Relaxed structures from a DFT study of these cases:
- an N dangling bond (backed by two Al and one Ga) with O in place of the N near the interface of SiO2 on the polar faces of Al0.25Ga0.75N
- an N dangling bond (backed by two Al and one Ga) near the interface of SiO2 on the polar faces of Al0.25Ga0.75N

They can include metastable forms and reference structures, such as a clean host or a free molecule. Learned potentials proposed many of the starting structures, and made any amorphous part.

A periodic cell (Al20Ga59H5N74O74Si33), relaxed in r2SCAN:
265
Lattice="11.4786 0 0 -0.4415 11.4701 0 0.8757 -0.6175 24.9292" pbc="T T T"
N 2.261 8.83 0.449
N 8.5 7.183 0.488
N 4.625 11.047 0.584
N 9.4 4.145 0.686
N 6.238 4.885 0.748
N 3.288 5.71 0.726
N 0.149 6.458 0.701
N 5.411 7.925 0.685
N 1.028 3.395 0.85
N 7.806 10.297 0.847
N 1.865 0.405 0.87
N 10.384 1.115 0.933
N 7.227 1.889 0.867
N 4.128 2.685 0.95
O 10.767 9.569 1.031
Ga 10.28 7.701 1.243
Ga 4.076 9.291 1.216
Ga 6.801 0.066 1.345
Ga 3.74 0.834 1.304
Ga 11.148 4.699 1.34
Ga 8.029 5.397 1.255
Ga 1.915 7.025 1.272
Ga 7.207 8.505 1.313
Al 1.017 10.059 1.277
Ga 9.017 2.374 1.407
Ga 2.784 3.966 1.43
Al 5.014 6.165 1.379
Al 9.511 10.829 1.418
Al 0.594 1.656 1.465
Ga 5.909 3.156 1.499
N 8.034 5.446 3.242
N 10.269 7.715 3.214
N 4.105 9.22 3.22
N 1.109 9.985 3.202
N 6.776 0.082 3.297
N 3.728 0.851 3.281
N 0.628 1.644 3.326
N 8.975 2.401 3.349
N 11.169 4.689 3.284
N 5.005 6.214 3.279
N 1.97 7.01 3.258
N 7.156 8.479 3.26
N 9.442 10.796 3.303
N 5.91 3.201 3.411
N 2.808 3.994 3.363
Ga 10.784 9.504 3.849
Ga 1.952 0.325 3.878
Ga 10.324 1.118 3.93
Ga 4.122 2.648 3.945
Ga 9.391 4.206 3.925
Al 6.318 4.971 3.921
Al 3.261 5.745 3.91
Ga 0.162 6.479 3.879
Ga 8.511 7.218 3.898
Al 5.421 7.985 3.868
Al 2.381 8.76 3.884
Ga 7.665 10.272 3.914
Ga 4.574 11.016 3.914
Ga 7.21 1.867 3.966
Ga 1.03 3.434 3.95
N 1.94 0.34 5.825
N 6.326 4.972 5.817
N 3.233 5.756 5.813
N 5.415 8.025 5.781
N 2.406 8.737 5.812
N 10.776 9.511 5.806
N 10.32 1.111 5.866
N 7.192 1.836 5.903
N 4.115 2.648 5.886
N 0.995 3.445 5.881
N 9.443 4.213 5.873
N 0.186 6.451 5.852
N 8.524 7.244 5.85
N 7.624 10.307 5.874
N 4.6 11.006 5.883
Al 1.928 6.983 6.424
Ga 9.434 10.778 6.447
Al 6.767 0.085 6.484
Ga 3.701 0.839 6.48
Ga 0.618 1.621 6.473
Ga 8.982 2.396 6.457
Ga 5.899 3.185 6.489
Ga 2.782 3.958 6.458
Al 11.183 4.697 6.457
Ga 8.081 5.462 6.519
Ga 5.012 6.246 6.505
Ga 10.305 7.745 6.459
Ga 7.176 8.506 6.498
Al 4.142 9.254 6.453
Ga 1.056 10.03 6.454
N 11.186 4.668 8.341
N 1.932 6.961 8.326
N 6.763 0.106 8.382
N 3.675 0.885 8.436
N 0.653 1.577 8.418
N 8.98 2.384 8.378
N 5.868 3.226 8.445
N 2.813 3.918 8.394
N 10.28 7.771 8.408
N 4.181 9.231 8.369
N 1.07 10.094 8.423
N 9.442 10.766 8.387
N 8.038 5.443 8.473
N 5.063 6.245 8.502
N 7.136 8.48 8.465
Al 4.12 2.675 8.945
Ga 0.121 6.464 8.945
Ga 2.383 8.759 8.922
Al 1.96 0.368 9.05
Ga 10.312 1.101 8.976
Ga 7.211 1.908 9.027
Ga 1.034 3.39 9.039
Ga 9.419 4.164 9.023
Ga 3.276 5.684 9.036
Ga 7.662 10.281 9.005
Ga 4.564 11.042 9.031
Al 6.323 4.949 9.137
Ga 8.518 7.24 9.107
Ga 10.781 9.537 9.077
Al 5.425 8.008 9.155
N 4.089 2.727 10.783
N 10.304 1.118 10.881
N 9.437 4.102 10.934
N 0.157 6.488 10.87
N 2.364 8.686 10.86
N 7.697 10.289 10.925
N 1.994 0.389 11.002
N 7.258 1.914 10.979
N 0.996 3.307 10.986
N 3.206 5.72 11.024
N 4.536 11.022 11.022
N 6.319 4.93 11.1
N 8.54 7.243 11.05
N 5.346 8.078 11.15
N 10.831 9.578 11.079
Al 1.878 6.952 11.194
Ga 6.798 0.112 11.528
Ga 3.807 1 11.511
Ga 11.202 4.671 11.523
Ga 9.437 10.831 11.54
Al 0.553 1.538 11.565
Al 9.024 2.367 11.562
Ga 5.823 3.081 11.584
Ga 1.182 10.052 11.579
Ga 2.751 3.89 11.66
Ga 8.165 5.406 11.665
Ga 10.335 7.739 11.747
Ga 7.222 8.539 11.693
Al 3.947 9.335 11.664
Ga 4.978 6.213 11.804
O 5.073 1.973 13.037
O 2.679 9.755 13.113
O 11.717 0.951 13.183
H 2.8 3.78 13.179
O 6.949 -0.065 13.299
O 9.313 2.128 13.255
O 11.398 5.135 13.264
H 10.542 7.855 13.261
O 8.701 5.256 13.381
O 7.528 8.911 13.463
O 4.99 6.026 13.631
O 9.092 11.032 13.748
Si 10.3 1.078 13.965
Si 7.506 10.406 14.049
Si 10.092 5.234 14.191
Si 5.21 2.27 14.647
O 3.276 7.694 14.606
Si 3.011 9.278 14.683
O 6.39 3.41 14.766
O 4.404 10.039 14.914
Si 4.142 6.358 14.962
O 3.739 2.718 15.152
O 10.159 3.997 15.225
O 10.108 6.549 15.176
O 2.999 5.232 15.254
O 10.631 1.455 15.501
O 5.615 1.015 15.571
O 6.926 10.474 15.572
O 1.159 3.234 15.688
Si 2.693 3.747 15.83
O 1.9 9.543 15.827
O 7.76 5.59 15.89
Si 5.379 10.914 15.864
Si 11.072 2.95 16.015
Si 7.126 4.075 16.061
O 5.046 6.597 16.328
Si 8.956 6.668 16.287
O 8.646 8.266 16.518
O 8.135 3.009 16.741
O 10.932 9.655 16.652
O 5.922 4.278 17.134
Si 0.979 9.391 17.171
O 2.975 3.778 17.401
Si 9.482 9.392 17.352
O 4.882 10.563 17.355
O 10.625 3.061 17.581
O 8.625 10.746 17.631
Si 5.589 5.775 17.656
O 9.472 6.179 17.745
O 1.084 7.931 17.917
Si 9.068 2.968 18.079
O 1.449 10.534 18.245
O 6.92 6.287 18.483
O 4.388 5.646 18.72
Si 3.137 4.611 18.754
Si 5.373 -0.459 18.909
O 8.879 1.59 18.88
Si 8.429 5.784 18.922
O 9.882 8.907 18.852
Si 8.477 0.037 18.961
O 1.832 5.539 18.985
O 4.493 0.894 19.118
O 8.575 4.17 19.066
O 6.903 -0.077 19.164
Si 1.384 7.064 19.284
Si 1.689 -0.365 19.765
O 3.414 3.439 19.821
O 4.447 9.73 19.8
O 2.101 1.187 19.959
O 2.6 7.819 20.034
Si 3.589 1.856 20.082
Si 9.959 9.84 20.188
O 11.191 10.876 20.178
O 8.899 6.505 20.286
O 11.572 6.881 20.268
O 8.66 10.78 20.272
Si 3.265 9.116 20.734
O 2.147 10.282 20.826
Si 10.187 7.125 21.057
O 10.055 8.719 21.328
O 4.332 1.876 21.513
O 5.806 -0.268 22.076
O 3.627 8.681 22.265
Si 5.248 1.137 22.596
O 10.101 6.447 22.56
O 6.146 8.62 23.144
O 5.343 4.163 23.242
O 1.546 7.291 23.212
O 11.477 4.263 23.285
O 6.442 1.917 23.378
O 10.204 1.896 23.389
O 8.777 4.079 23.379
O 2.748 4.687 23.354
O 7.403 6.239 23.407
O 1.557 0.886 23.491
O 4.681 6.592 23.536
Ga 6.029 10.357 23.518
O 8.215 -0.579 23.583
O 8.723 8.323 23.551
Si 2.657 8.38 23.552
O 4.136 0.608 23.736
Ga 7.016 3.7 23.729
Ga 1.183 5.564 23.67
Si 8.959 6.744 23.672
O 1.952 9.851 23.699
O 10.361 10.329 23.654
Si 10.207 3.443 23.796
Si 6.148 7.224 23.835
Ga 11.295 0.574 23.879
Si 4.201 5.063 23.851
Si 2.706 -0.07 24.036
Si 8.885 9.841 24.004
H 8.067 1.244 24.77
H 1.935 2.763 24.753
H 5.097 2.114 24.865

A periodic cell (Al20Ga59H5N74O74Si33, charge +2), relaxed in r2SCAN:
265
Lattice="11.4786 0 0 -0.4415 11.4701 0 0.8757 -0.6175 24.9292" pbc="T T T"
N 8.518 7.174 0.49
N 2.284 8.818 0.452
N 4.645 11.039 0.593
N 9.42 4.136 0.697
N 3.31 5.7 0.731
N 0.17 6.448 0.704
N 5.428 7.916 0.688
N 6.259 4.88 0.754
N 1.89 0.398 0.876
N 10.405 1.105 0.944
N 7.246 1.881 0.875
N 4.146 2.674 0.95
N 1.049 3.388 0.858
N 7.82 10.287 0.858
O 10.786 9.555 1.043
Ga 10.299 7.69 1.24
Ga 4.094 9.28 1.217
Ga 3.761 0.823 1.31
Ga 11.17 4.692 1.341
Ga 8.052 5.391 1.259
Ga 1.934 7.017 1.272
Ga 7.224 8.492 1.313
Al 1.038 10.049 1.27
Ga 6.821 0.056 1.352
Ga 9.039 2.365 1.409
Ga 2.804 3.958 1.434
Al 5.033 6.161 1.384
Al 9.531 10.815 1.414
Al 0.618 1.648 1.465
Ga 5.927 3.149 1.497
N 10.287 7.706 3.22
N 4.123 9.213 3.225
N 1.127 9.978 3.205
N 6.793 0.073 3.308
N 3.746 0.844 3.289
N 0.646 1.635 3.333
N 11.188 4.682 3.293
N 8.053 5.437 3.251
N 5.024 6.207 3.286
N 1.988 7.002 3.264
N 7.175 8.47 3.266
N 9.46 10.788 3.308
N 8.995 2.392 3.36
N 5.927 3.192 3.413
N 2.827 3.986 3.37
Ga 10.806 9.493 3.844
Ga 1.972 0.313 3.878
Ga 10.344 1.105 3.931
Ga 4.14 2.64 3.947
Ga 9.411 4.198 3.926
Al 6.335 4.964 3.924
Al 3.279 5.739 3.913
Ga 0.183 6.474 3.879
Ga 8.53 7.21 3.899
Al 5.439 7.977 3.871
Al 2.4 8.752 3.885
Ga 7.685 10.26 3.914
Ga 4.591 11.006 3.917
Ga 7.228 1.859 3.967
Ga 1.05 3.426 3.952
N 1.953 0.337 5.832
N 6.341 4.966 5.825
N 3.248 5.753 5.821
N 5.429 8.021 5.789
N 2.418 8.736 5.82
N 10.791 9.509 5.811
N 10.335 1.105 5.874
N 7.208 1.832 5.91
N 4.131 2.644 5.892
N 1.011 3.441 5.889
N 9.459 4.208 5.883
N 0.201 6.451 5.861
N 8.54 7.24 5.86
N 7.641 10.301 5.882
N 4.613 11.003 5.89
Al 1.944 6.982 6.426
Ga 9.448 10.771 6.45
Al 6.779 0.078 6.486
Ga 3.717 0.836 6.482
Ga 0.634 1.618 6.476
Ga 8.996 2.39 6.459
Ga 5.914 3.18 6.49
Ga 2.801 3.956 6.456
Al 11.201 4.697 6.456
Ga 8.094 5.457 6.517
Ga 5.026 6.243 6.506
Ga 10.32 7.742 6.458
Ga 7.188 8.5 6.499
Al 4.155 9.251 6.458
Ga 1.071 10.027 6.457
N 11.198 4.673 8.35
N 1.942 6.963 8.338
N 6.777 0.102 8.389
N 3.687 0.886 8.442
N 0.663 1.577 8.425
N 8.991 2.382 8.384
N 2.824 3.92 8.4
N 10.292 7.778 8.421
N 4.192 9.231 8.377
N 1.079 10.095 8.432
N 9.455 10.766 8.396
N 5.879 3.223 8.45
N 8.05 5.444 8.477
N 5.074 6.245 8.508
N 7.148 8.48 8.474
Al 4.132 2.671 8.946
Ga 0.139 6.466 8.943
Ga 2.396 8.764 8.932
Ga 10.327 1.098 8.985
Ga 7.221 1.904 9.03
Ga 1.049 3.387 9.034
Ga 9.432 4.164 9.02
Ga 3.289 5.686 9.037
Ga 7.677 10.281 9.015
Ga 4.573 11.041 9.037
Al 1.974 0.369 9.061
Al 6.33 4.947 9.137
Ga 8.531 7.239 9.103
Ga 10.801 9.542 9.092
Al 5.432 8.007 9.162
N 4.087 2.74 10.79
N 10.307 1.121 10.889
N 9.449 4.105 10.935
N 0.155 6.509 10.88
N 2.372 8.696 10.87
N 7.708 10.293 10.934
N 2.004 0.402 11.012
N 7.263 1.918 10.982
N 0.992 3.317 10.987
N 3.209 5.726 11.031
N 4.541 11.029 11.026
N 6.325 4.931 11.102
N 8.542 7.253 11.055
N 10.843 9.594 11.112
Al 1.887 6.968 11.208
N 5.353 8.082 11.159
Ga 6.796 0.115 11.533
Ga 3.816 1.009 11.538
Ga 11.207 4.683 11.526
Al 0.559 1.541 11.576
Al 9.024 2.369 11.576
Ga 5.828 3.085 11.595
Ga 2.758 3.903 11.641
Ga 1.206 10.07 11.625
Ga 9.434 10.841 11.588
Ga 8.153 5.411 11.664
Ga 10.332 7.751 11.73
Ga 7.215 8.549 11.707
Al 3.952 9.346 11.675
Ga 4.983 6.222 11.817
O 5.067 1.964 13.027
O 2.655 9.791 13.112
O 11.717 0.947 13.188
H 2.731 3.779 13.175
O 6.955 -0.057 13.3
O 9.325 2.146 13.263
O 11.401 5.15 13.262
H 10.475 7.874 13.271
O 8.716 5.232 13.367
O 7.54 8.925 13.468
O 4.998 6.014 13.632
O 9.093 11.046 13.745
Si 10.306 1.092 13.98
Si 7.503 10.419 14.067
Si 10.102 5.235 14.2
O 3.275 7.703 14.541
Si 5.202 2.274 14.645
O 6.39 3.406 14.747
Si 3.003 9.286 14.679
O 4.404 10.038 14.89
Si 4.13 6.369 14.951
O 3.725 2.743 15.114
O 10.092 6.575 15.145
O 10.174 4.018 15.241
O 2.979 5.246 15.225
O 10.635 1.47 15.51
O 5.588 1.016 15.567
O 6.913 10.487 15.579
O 1.159 3.245 15.697
Si 2.691 3.765 15.828
O 7.756 5.603 15.844
O 1.905 9.533 15.831
Si 5.357 10.915 15.865
Si 11.079 2.96 16.04
Si 7.12 4.088 16.044
O 5.019 6.617 16.321
Si 8.936 6.688 16.273
O 8.642 8.285 16.497
O 10.937 9.65 16.643
O 8.136 3.032 16.725
O 5.912 4.303 17.104
Si 0.979 9.386 17.177
Si 9.485 9.402 17.346
O 4.846 10.554 17.345
O 3 3.801 17.389
O 10.616 3.075 17.594
Si 5.579 5.795 17.647
O 8.635 10.761 17.615
O 9.463 6.184 17.718
O 1.087 7.925 17.915
Si 9.052 2.98 18.078
O 1.445 10.527 18.25
O 6.921 6.31 18.45
O 4.394 5.656 18.725
Si 3.144 4.62 18.756
O 9.874 8.91 18.844
Si 5.361 -0.458 18.898
Si 8.471 0.044 18.945
O 8.857 1.601 18.869
Si 8.422 5.798 18.908
O 1.835 5.541 18.988
O 6.896 -0.082 19.129
O 4.488 0.899 19.106
O 8.557 4.185 19.057
Si 1.386 7.066 19.286
Si 1.679 -0.366 19.768
O 3.415 3.439 19.814
O 4.445 9.747 19.815
O 2.09 1.188 19.95
O 2.599 7.823 20.041
Si 3.576 1.855 20.065
Si 9.945 9.843 20.182
O 11.183 10.873 20.184
O 8.898 6.513 20.271
O 11.572 6.892 20.266
O 8.648 10.788 20.258
Si 3.259 9.123 20.735
O 2.141 10.289 20.836
Si 10.183 7.131 21.047
O 10.034 8.724 21.326
O 4.313 1.856 21.506
O 5.883 -0.241 22.073
O 3.634 8.701 22.272
Si 5.241 1.138 22.581
O 10.109 6.445 22.551
O 5.364 4.151 23.241
O 1.572 7.272 23.212
O 6.147 8.615 23.151
O 11.5 4.246 23.292
O 6.425 1.942 23.364
O 10.21 1.879 23.412
O 8.807 4.078 23.381
O 2.766 4.659 23.366
O 7.416 6.221 23.412
O 1.578 0.88 23.506
O 4.705 6.569 23.528
Ga 6.046 10.349 23.535
O 8.232 -0.584 23.596
O 8.72 8.312 23.562
Si 2.668 8.372 23.553
O 4.162 0.557 23.719
Ga 7.051 3.738 23.731
Ga 1.204 5.549 23.666
Si 8.975 6.732 23.669
O 1.942 9.83 23.728
O 10.381 10.311 23.687
Si 10.231 3.431 23.804
Si 6.165 7.215 23.835
Ga 11.315 0.562 23.875
Si 4.213 5.049 23.859
Si 2.719 -0.09 24.04
Si 8.897 9.828 24.013
H 8.103 1.231 24.778
H 1.956 2.758 24.761
H 5.112 2.104 24.865

A periodic cell (Al20Ga59H5N74O74Si33, charge +1, net moment 1 μB), relaxed in r2SCAN:
265
Lattice="11.4786 0 0 -0.4415 11.4701 0 0.8757 -0.6175 24.9292" pbc="T T T"
N 2.266 8.827 0.447
N 8.504 7.183 0.487
N 4.63 11.046 0.589
N 9.405 4.145 0.687
N 6.244 4.888 0.747
N 3.295 5.707 0.725
N 0.154 6.456 0.699
N 5.414 7.924 0.683
N 7.809 10.297 0.848
N 1.872 0.404 0.87
N 10.389 1.113 0.933
N 7.232 1.89 0.866
N 4.131 2.681 0.944
N 1.033 3.394 0.852
O 10.771 9.566 1.034
Ga 10.286 7.7 1.241
Ga 4.079 9.288 1.217
Ga 3.744 0.831 1.311
Ga 11.153 4.699 1.341
Ga 8.038 5.398 1.258
Ga 1.919 7.024 1.272
Ga 7.212 8.504 1.312
Al 1.022 10.057 1.274
Ga 6.808 0.066 1.35
Ga 9.024 2.374 1.407
Ga 2.788 3.964 1.432
Al 5.019 6.167 1.381
Al 9.516 10.827 1.419
Al 0.598 1.655 1.465
Ga 5.912 3.156 1.494
N 8.039 5.445 3.244
N 10.274 7.714 3.215
N 4.11 9.22 3.221
N 1.114 9.984 3.202
N 6.781 0.081 3.301
N 3.733 0.85 3.284
N 0.633 1.643 3.328
N 11.175 4.688 3.287
N 5.01 6.214 3.28
N 1.975 7.009 3.259
N 7.161 8.478 3.261
N 9.447 10.795 3.306
N 8.98 2.4 3.352
N 5.914 3.2 3.408
N 2.813 3.992 3.364
Ga 10.79 9.503 3.847
Ga 1.957 0.323 3.879
Ga 10.329 1.116 3.93
Ga 4.127 2.647 3.945
Ga 9.397 4.205 3.925
Al 6.323 4.97 3.92
Al 3.266 5.745 3.91
Ga 0.168 6.479 3.878
Ga 8.516 7.218 3.897
Al 5.426 7.984 3.868
Al 2.386 8.759 3.883
Ga 7.671 10.27 3.914
Ga 4.579 11.015 3.915
Ga 7.215 1.867 3.965
Ga 1.035 3.433 3.95
N 1.944 0.34 5.827
N 6.33 4.971 5.819
N 3.237 5.756 5.815
N 5.419 8.025 5.783
N 2.409 8.738 5.814
N 10.781 9.512 5.808
N 10.325 1.11 5.87
N 7.197 1.836 5.905
N 4.12 2.647 5.887
N 1 3.444 5.884
N 9.447 4.213 5.876
N 0.19 6.452 5.855
N 8.529 7.244 5.853
N 7.63 10.306 5.877
N 4.604 11.006 5.886
Al 1.933 6.984 6.423
Ga 9.439 10.777 6.448
Al 6.771 0.084 6.483
Ga 3.706 0.838 6.479
Ga 0.623 1.621 6.474
Ga 8.986 2.395 6.457
Ga 5.903 3.183 6.487
Ga 2.788 3.958 6.455
Al 11.188 4.698 6.455
Ga 8.084 5.461 6.515
Ga 5.016 6.246 6.502
Ga 10.31 7.746 6.457
Ga 7.18 8.505 6.496
Al 4.146 9.254 6.453
Ga 1.061 10.03 6.454
N 11.189 4.671 8.345
N 1.935 6.963 8.33
N 6.768 0.105 8.385
N 3.679 0.885 8.438
N 0.656 1.577 8.421
N 8.984 2.384 8.382
N 5.872 3.225 8.446
N 2.817 3.919 8.395
N 10.284 7.775 8.414
N 4.186 9.232 8.371
N 1.073 10.095 8.427
N 9.447 10.767 8.391
N 8.042 5.444 8.474
N 5.067 6.245 8.502
N 7.141 8.481 8.469
Al 4.123 2.673 8.943
Ga 0.129 6.466 8.941
Ga 2.388 8.763 8.923
Ga 10.319 1.102 8.979
Ga 7.213 1.906 9.027
Ga 1.04 3.389 9.035
Ga 9.423 4.166 9.018
Ga 3.281 5.684 9.033
Ga 7.668 10.282 9.008
Ga 4.566 11.042 9.031
Al 1.966 0.369 9.054
Al 6.323 4.948 9.133
Ga 8.523 7.241 9.101
Ga 10.79 9.541 9.082
Al 5.427 8.007 9.155
N 4.088 2.732 10.783
N 10.305 1.12 10.885
N 9.444 4.102 10.937
N 0.156 6.499 10.873
N 2.368 8.692 10.861
N 7.702 10.29 10.928
N 1.998 0.395 11.007
N 7.259 1.915 10.981
N 0.993 3.312 10.985
N 3.207 5.722 11.024
N 4.537 11.025 11.022
N 6.321 4.929 11.099
N 8.54 7.246 11.051
N 10.837 9.587 11.095
Al 1.884 6.96 11.193
N 5.349 8.079 11.152
Ga 6.795 0.112 11.529
Ga 3.81 1.005 11.524
Ga 11.209 4.678 11.52
Al 0.556 1.54 11.571
Al 9.02 2.365 11.571
Ga 5.822 3.08 11.587
Ga 1.195 10.061 11.602
Ga 9.435 10.835 11.562
Ga 2.755 3.895 11.653
Ga 8.151 5.413 11.658
Ga 10.335 7.745 11.735
Ga 7.216 8.545 11.697
Al 3.948 9.34 11.666
Ga 4.976 6.218 11.808
O 5.067 1.964 13.032
O 2.662 9.77 13.11
O 11.716 0.948 13.186
H 2.773 3.782 13.176
O 6.95 -0.067 13.298
O 9.318 2.135 13.261
O 11.396 5.141 13.261
H 10.505 7.864 13.262
O 8.709 5.221 13.367
O 7.535 8.912 13.463
O 4.994 6.023 13.63
O 9.091 11.037 13.747
Si 10.303 1.081 13.973
Si 7.504 10.407 14.056
Si 10.1 5.228 14.198
Si 5.204 2.265 14.646
O 3.27 7.696 14.576
Si 3 9.279 14.679
O 6.388 3.402 14.756
O 4.396 10.036 14.902
Si 4.135 6.361 14.955
O 3.733 2.724 15.14
O 10.168 4.005 15.237
O 2.991 5.234 15.24
O 10.087 6.562 15.15
O 10.631 1.459 15.507
O 5.604 1.01 15.568
O 6.916 10.471 15.572
O 1.159 3.235 15.691
Si 2.693 3.752 15.829
O 1.891 9.536 15.823
O 7.753 5.591 15.856
Si 5.366 10.908 15.862
Si 11.077 2.95 16.029
Si 7.12 4.076 16.052
O 5.033 6.605 16.323
Si 8.937 6.675 16.276
O 8.634 8.272 16.505
O 10.922 9.65 16.644
O 8.136 3.018 16.733
O 5.915 4.287 17.119
Si 0.968 9.387 17.169
Si 9.472 9.394 17.347
O 4.864 10.553 17.348
O 2.982 3.788 17.396
O 10.622 3.065 17.589
Si 5.582 5.782 17.65
O 8.616 10.75 17.622
O 9.463 6.176 17.724
O 1.076 7.928 17.912
Si 9.061 2.971 18.078
O 1.437 10.53 18.24
O 6.92 6.295 18.463
O 4.389 5.65 18.721
Si 3.135 4.618 18.753
O 9.867 8.905 18.845
Si 5.359 -0.452 18.898
O 8.871 1.592 18.874
Si 8.425 5.787 18.912
Si 8.465 0.04 18.952
O 1.83 5.544 18.983
O 6.888 -0.062 19.146
O 4.476 0.9 19.098
O 8.566 4.174 19.061
Si 1.38 7.069 19.282
Si 1.67 -0.364 19.758
O 3.405 3.442 19.819
O 4.44 9.751 19.813
O 2.08 1.19 19.94
O 2.595 7.827 20.032
Si 3.566 1.856 20.061
Si 9.94 9.839 20.181
O 11.173 10.875 20.171
O 8.897 6.506 20.275
O 11.569 6.889 20.266
O 8.639 10.778 20.262
Si 3.252 9.126 20.732
O 2.131 10.291 20.825
Si 10.181 7.128 21.051
O 10.038 8.721 21.324
O 4.303 1.854 21.499
O 5.864 -0.242 22.075
O 3.622 8.702 22.267
Si 5.229 1.141 22.581
O 10.101 6.45 22.556
O 6.135 8.62 23.143
O 5.349 4.156 23.237
O 1.558 7.28 23.205
O 11.485 4.257 23.282
O 6.415 1.946 23.355
O 10.202 1.89 23.396
O 8.792 4.082 23.371
O 2.752 4.671 23.358
O 7.404 6.231 23.407
O 1.563 0.887 23.495
O 4.692 6.577 23.524
Ga 6.032 10.352 23.538
O 8.216 -0.578 23.588
O 8.709 8.321 23.555
Si 2.654 8.38 23.551
O 4.144 0.57 23.716
Ga 7.036 3.744 23.73
Ga 1.189 5.558 23.667
Si 8.963 6.743 23.671
O 1.933 9.842 23.712
O 10.363 10.325 23.655
Si 10.217 3.439 23.797
Si 6.152 7.223 23.833
Ga 11.299 0.571 23.877
Si 4.2 5.056 23.856
Si 2.702 -0.08 24.037
Si 8.887 9.839 24.005
H 8.086 1.24 24.77
H 1.938 2.762 24.755
H 5.095 2.11 24.86
